Relaxed surfaces of AuIn4Tl2Cs2 (I4/mmm)

Miller indices refer to the conventional cell with roughly a = 4.8 Å, c = 25.6 Å. A slab's termination, or an adsorbate's site, needn't be the most stable one. Unless it was free, the lattice is the bulk crystal's, which may come from another functional.

A (001) slab (1 Au, 2 Cs, 4 In and 2 Tl atoms), relaxed in PBEsol:
9
Lattice="4.7966 0 0 0 4.7966 0 0 0 26.0807" pbc="T T F"
Cs 0 0 8.179
Tl 2.398 2.398 9.529
In 2.398 0 11.484
In 0 2.398 11.484
Au 0 0 13.04
In 2.398 0 14.597
In 0 2.398 14.597
Tl 2.398 2.398 16.552
Cs 0 0 17.902
